Relaxed structures: R-3m Ba3As2O8(01-12) on Cmcm AgCuS(110)

2 cells of Ba3As2O8(01-12) on 3 of AgCuS(110), with [01-1-1] along [001]; the film is strained by +3.9% and +1.5% in the plane and −1.6% along its normal. The learned potential PET-MAD placed the film on the substrate, for up to three pairs of terminations. DFT then relaxed up to 6 Å on each side of the interface, with the rest of the substrate held and the rest of the film rigid, and the same atoms of each slab alone.

The interface (42 Ag, 16 As, 24 Ba, 42 Cu, 64 O and 42 S atoms), relaxed in r2SCAN+rVV10:
230
Lattice="0 8.1124 0 -11.6779 0 0 0 0 56" pbc="T T F"
Cu -10.643 6.071 7.297
Cu -6.751 6.071 7.297
Cu -2.858 6.071 7.297
S -8.697 6.085 8.009
S -4.804 6.085 8.009
S -0.912 6.085 8.009
Ag -11.603 0.081 8.796
Ag -7.71 0.081 8.796
Ag -3.818 0.081 8.796
Ag -11.601 3.973 8.798
Ag -7.709 3.973 8.798
Ag -3.816 3.973 8.798
S -10.273 2.026 9.336
S -6.38 2.026 9.336
S -2.487 2.026 9.336
Cu -8.852 6.08 10.293
Cu -4.96 6.08 10.293
Cu -1.067 6.08 10.293
Cu -8.316 2.025 10.548
Cu -4.424 2.025 10.548
Cu -0.531 2.025 10.548
S -10.777 6.085 11.412
S -6.884 6.085 11.412
S -2.992 6.085 11.412
Ag -9.611 0.04 12.055
Ag -5.718 0.04 12.055
Ag -1.826 0.04 12.055
Ag -9.606 4.019 12.057
Ag -5.713 4.019 12.057
Ag -1.821 4.019 12.057
S -8.349 2.028 12.786
S -4.457 2.028 12.786
S -0.564 2.028 12.786
Cu -10.756 6.084 13.656
Cu -6.864 6.084 13.656
Cu -2.971 6.084 13.656
Cu -10.28 2.028 13.935
Cu -6.387 2.028 13.935
Cu -2.494 2.028 13.935
S -8.794 6.084 14.805
S -4.901 6.084 14.805
S -1.009 6.084 14.805
Ag -11.512 0 15.493
Ag -7.619 0 15.493
Ag -3.727 0 15.493
Ag -11.512 4.056 15.493
Ag -7.619 4.056 15.493
Ag -3.727 4.056 15.493
S -10.337 2.028 16.181
S -6.445 2.028 16.181
S -2.552 2.028 16.181
Cu -8.851 6.084 17.051
Cu -4.959 6.084 17.051
Cu -1.066 6.084 17.051
Cu -8.375 2.028 17.33
Cu -4.482 2.028 17.33
Cu -0.59 2.028 17.33
S -10.782 6.084 18.2
S -6.889 6.084 18.2
S -2.997 6.084 18.2
Ag -9.607 0 18.888
Ag -5.714 0 18.888
Ag -1.822 0 18.888
Ag -9.607 4.056 18.888
Ag -5.714 4.056 18.888
Ag -1.822 4.056 18.888
S -8.432 2.028 19.576
S -4.54 2.028 19.576
S -0.647 2.028 19.576
Cu -10.839 6.084 20.446
Cu -6.947 6.084 20.446
Cu -3.054 6.084 20.446
Cu -10.363 2.028 20.725
Cu -6.47 2.028 20.725
Cu -2.577 2.028 20.725
S -8.877 6.084 21.595
S -4.984 6.084 21.595
S -1.092 6.084 21.595
Ag -11.595 0 22.283
Ag -7.702 0 22.283
Ag -3.81 0 22.283
Ag -11.595 4.056 22.283
Ag -7.702 4.056 22.283
Ag -3.81 4.056 22.283
S -10.42 2.028 22.97
S -6.528 2.028 22.97
S -2.635 2.028 22.97
Cu -8.934 6.084 23.84
Cu -5.042 6.084 23.84
Cu -1.149 6.084 23.84
Cu -8.458 2.028 24.119
Cu -4.565 2.028 24.119
Cu -0.673 2.028 24.119
S -10.865 6.084 24.989
S -6.972 6.084 24.989
S -3.08 6.084 24.989
Ag -10.221 0.316 25.4
Ag -1.914 0.073 25.608
Ag -5.781 8.042 25.75
Ag -5.57 4.114 25.795
Ag -1.919 4.105 25.805
S -8.53 2.152 26.315
S -4.59 1.94 26.377
S -0.736 2.097 26.414
Ag -9.584 4.508 26.555
Cu -0.049 6.386 26.965
Cu -7.194 5.833 27.179
Cu -3.085 6.314 27.192
Cu -6.609 1.887 27.551
Cu -2.682 1.935 27.604
Cu -10.414 2.121 27.575
Ag -8.669 8.047 27.802
S -4.88 5.396 28.206
S -1.413 6.599 28.647
Ag -5.731 7.579 28.698
S -8.74 5.725 28.781
Ag -2.452 4.333 28.961
Ag -11.199 4.717 29.091
Ag -11.36 0.096 29.194
Ag -6.814 4.099 29.28
Cu -8.418 2.009 29.6
S -6.361 1.524 29.794
S -10.509 2.274 29.813
S -2.771 2.058 29.881
Cu -4.619 2.963 30.596
Cu -0.917 2.871 30.681
O -11.156 6.309 31.105
O -5.8 6.674 31.299
Ba -3.097 7.408 31.487
Ba -8.595 7.372 31.569
O -5.9 3.881 31.706
O -0.043 3.748 32.167
As -5.822 5.428 32.425
As -11.609 5.426 32.465
O -1.444 5.826 33.138
O -10.202 0.761 33.233
O -1.403 0.825 33.174
O -4.37 0.851 33.196
O -7.275 0.851 33.253
Ba -8.836 3.115 33.355
Ba -2.799 3.128 33.417
O -7.242 5.548 33.366
O -4.427 5.517 33.399
O -10.334 5.555 33.591
As -11.657 0.962 34.093
As -5.808 1.024 34.092
O -5.782 2.545 34.843
O -11.635 2.467 34.891
Ba -2.867 7.326 35.126
Ba -8.733 7.326 35.152
O -0.021 7.846 35.28
O -5.788 7.891 35.262
O -8.711 4.382 35.706
O -2.846 4.406 35.721
Ba -11.619 4.959 35.919
Ba -5.806 4.974 35.857
O -2.878 1.662 36.123
O -8.718 1.647 36.152
As -8.711 3.163 36.887
As -2.872 3.163 36.887
O -10.074 6.73 37.553
O -7.345 6.727 37.558
O -4.235 6.73 37.553
O -1.506 6.727 37.558
Ba -11.63 0.977 37.724
Ba -5.791 0.977 37.724
O -10.075 3.337 37.892
O -7.347 3.338 37.893
O -4.236 3.337 37.892
O -1.508 3.338 37.893
As -8.711 6.903 38.561
As -2.872 6.903 38.561
O -8.71 0.324 39.299
O -2.871 0.324 39.299
Ba -11.63 5.097 39.562
Ba -5.791 5.097 39.562
O -8.713 5.667 39.735
O -2.874 5.667 39.735
O -11.63 2.199 40.151
O -5.791 2.199 40.151
Ba -8.711 2.768 40.323
Ba -2.873 2.768 40.323
O -11.629 7.542 40.586
O -5.79 7.542 40.586
As -11.63 0.962 41.324
As -5.791 0.962 41.324
O -10.264 4.526 41.995
O -7.154 4.53 41.991
O -4.425 4.526 41.995
O -1.315 4.53 41.991
Ba -8.711 6.889 42.161
Ba -2.872 6.889 42.161
O -10.266 1.137 42.33
O -7.155 1.137 42.329
O -4.428 1.137 42.33
O -1.317 1.137 42.329
As -11.63 4.703 42.998
As -5.791 4.703 42.998
O -11.633 6.224 43.727
O -5.793 6.224 43.727
Ba -8.733 2.897 44.101
Ba -2.894 2.897 44.101
O -11.621 3.486 44.189
O -5.782 3.486 44.189
O -8.762 8.093 44.629
O -2.923 8.093 44.629
Ba -11.653 0.521 44.674
Ba -5.814 0.521 44.674
O -8.651 5.36 45.112
O -2.812 5.36 45.112
As -8.697 6.893 45.85
As -2.858 6.893 45.85
O -7.224 2.131 46.403
O -1.385 2.131 46.403
Ba -5.922 4.736 46.545
Ba -0.083 4.736 46.545
O -9.992 2.489 46.705
O -4.153 2.489 46.705
O -10.147 7.058 46.736
O -7.233 7.115 46.693
O -4.308 7.058 46.736
O -1.394 7.115 46.693
As -8.479 2.503 47.554
As -2.639 2.503 47.554
O -8.041 4.029 48.084
O -2.202 4.029 48.084
Ba -11.485 0.675 48.174
Ba -5.646 0.675 48.174
O -8.541 1.277 48.706
O -2.702 1.277 48.706

The strained slab of R-3m Ba3As2O8(01-12) alone (16 As, 24 Ba and 64 O atoms), relaxed in r2SCAN+rVV10:
104
Lattice="0 8.1124 0 -11.6779 0 0 0 0 30.72" pbc="T T F"
O -11.326 6.5 6.587
O -5.486 6.5 6.587
Ba -8.717 7.195 7.133
Ba -2.878 7.195 7.133
O -11.036 3.759 7.281
O -5.198 3.758 7.282
As -11.427 5.309 7.77
As -5.588 5.308 7.77
O -7.131 5.397 8.546
O -1.292 5.397 8.546
O -7.279 0.777 8.592
O -1.44 0.777 8.592
O -10.212 0.73 8.651
O -4.373 0.73 8.651
Ba -8.869 3.103 8.805
Ba -3.03 3.103 8.805
O -10.203 5.677 8.954
O -4.364 5.676 8.954
As -5.84 0.947 9.488
As -0.001 0.947 9.488
O -11.642 2.474 10.236
O -5.803 2.474 10.236
Ba -8.772 7.328 10.642
Ba -2.932 7.328 10.642
O -5.897 7.854 10.701
O -0.058 7.854 10.701
O -8.739 4.371 11.143
O -2.9 4.371 11.143
Ba -5.847 4.952 11.225
Ba -0.008 4.951 11.224
O -8.761 1.634 11.589
O -2.922 1.634 11.589
As -8.752 3.149 12.325
As -2.913 3.149 12.325
O -10.115 6.717 12.992
O -7.386 6.713 12.997
O -4.276 6.717 12.992
O -1.547 6.713 12.997
Ba -11.672 0.963 13.162
Ba -5.833 0.963 13.162
O -10.117 3.323 13.331
O -7.388 3.324 13.332
O -4.278 3.323 13.331
O -1.55 3.324 13.332
As -8.752 6.89 14
As -2.913 6.89 14
O -8.752 0.31 14.738
O -2.913 0.31 14.738
Ba -11.672 5.083 15
Ba -5.833 5.083 15
O -8.755 5.653 15.173
O -2.916 5.653 15.173
O -11.671 2.186 15.59
O -5.832 2.186 15.59
Ba -8.753 2.754 15.761
Ba -2.914 2.754 15.761
O -11.67 7.529 16.024
O -5.832 7.529 16.024
As -11.672 0.948 16.763
As -5.833 0.948 16.763
O -10.306 4.513 17.434
O -7.196 4.516 17.429
O -4.467 4.513 17.434
O -1.357 4.516 17.429
Ba -8.752 6.875 17.6
Ba -2.913 6.875 17.6
O -10.308 1.123 17.769
O -7.197 1.123 17.768
O -4.469 1.123 17.769
O -1.358 1.123 17.768
As -11.672 4.689 18.437
As -5.833 4.689 18.437
O -11.674 6.21 19.165
O -5.835 6.21 19.165
Ba -8.775 2.883 19.54
Ba -2.936 2.883 19.54
O -11.663 3.473 19.627
O -5.824 3.473 19.627
Ba -5.856 0.507 20.112
Ba -0.017 0.507 20.112
O -8.803 8.079 20.068
O -2.964 8.079 20.068
O -8.693 5.346 20.551
O -2.854 5.346 20.551
As -8.739 6.879 21.288
As -2.9 6.879 21.288
O -7.266 2.118 21.841
O -1.427 2.118 21.841
Ba -5.964 4.722 21.984
Ba -0.125 4.722 21.984
O -10.034 2.476 22.143
O -4.194 2.476 22.143
O -7.275 7.101 22.131
O -1.436 7.101 22.131
O -10.189 7.044 22.174
O -4.35 7.044 22.174
As -8.52 2.489 22.993
As -2.681 2.489 22.993
O -8.083 4.015 23.522
O -2.244 4.015 23.522
Ba -11.527 0.661 23.613
Ba -5.688 0.661 23.613
O -8.582 1.263 24.145
O -2.744 1.263 24.145
